Relaxed structures: MgCo6GaC2

A uniaxial stress strained MgCo6GaC2 along [111]. Positive strain is tensile. The atoms and the rest of the lattice relaxed, so that the only stress is the imposed one.

MgCo6GaC2 (Fm-3m), -3% uniaxial strain along [111], spin-polarized, relaxed in PBEsol (VASP):
{"group": "R-3m", "cell": {"a": 5.293, "c": 12.45}, "sites": [["C", "6c", 0, 0, 0.2498], ["Co", "9d", 0, 0.5, 0.5], ["Co", "9e", 0, 0.5, 0], ["Ga", "3b", 0, 0, 0.5], ["Mg", "3a", 0, 0, 0]]}

MgCo6GaC2 (Fm-3m), -1.5% uniaxial strain along [111], spin-polarized, relaxed in PBEsol (VASP):
{"group": "R-3m", "cell": {"a": 5.266, "c": 12.642}, "sites": [["C", "6c", 0, 0, 0.2499], ["Co", "9d", 0, 0.5, 0.5], ["Co", "9e", 0, 0.5, 0], ["Ga", "3b", 0, 0, 0.5], ["Mg", "3a", 0, 0, 0]]}

MgCo6GaC2 (Fm-3m), +1.5% uniaxial strain along [111], spin-polarized, relaxed in PBEsol (VASP):
{"group": "R-3m", "cell": {"a": 5.215, "c": 13.027}, "sites": [["C", "6c", 0, 0, 0.2501], ["Co", "9d", 0, 0.5, 0.5], ["Co", "9e", 0, 0.5, 0], ["Ga", "3b", 0, 0, 0.5], ["Mg", "3a", 0, 0, 0]]}

MgCo6GaC2 (Fm-3m), +3% uniaxial strain along [111], spin-polarized, relaxed in PBEsol (VASP):
{"group": "R-3m", "cell": {"a": 5.193, "c": 13.22}, "sites": [["C", "6c", 0, 0, 0.2502], ["Co", "9d", 0, 0.5, 0.5], ["Co", "9e", 0, 0.5, 0], ["Ga", "3b", 0, 0, 0.5], ["Mg", "3a", 0, 0, 0]]}

MgCo6GaC2 (Fm-3m), +3% uniaxial strain along [111], other dimensions held, spin-polarized, relaxed in PBEsol (VASP):
{"group": "R-3m", "cell": {"a": 5.24, "c": 13.22}, "sites": [["C", "6c", 0, 0, 0.2502], ["Co", "9d", 0, 0.5, 0.5], ["Co", "9e", 0, 0.5, 0], ["Ga", "3b", 0, 0, 0.5], ["Mg", "3a", 0, 0, 0]]}
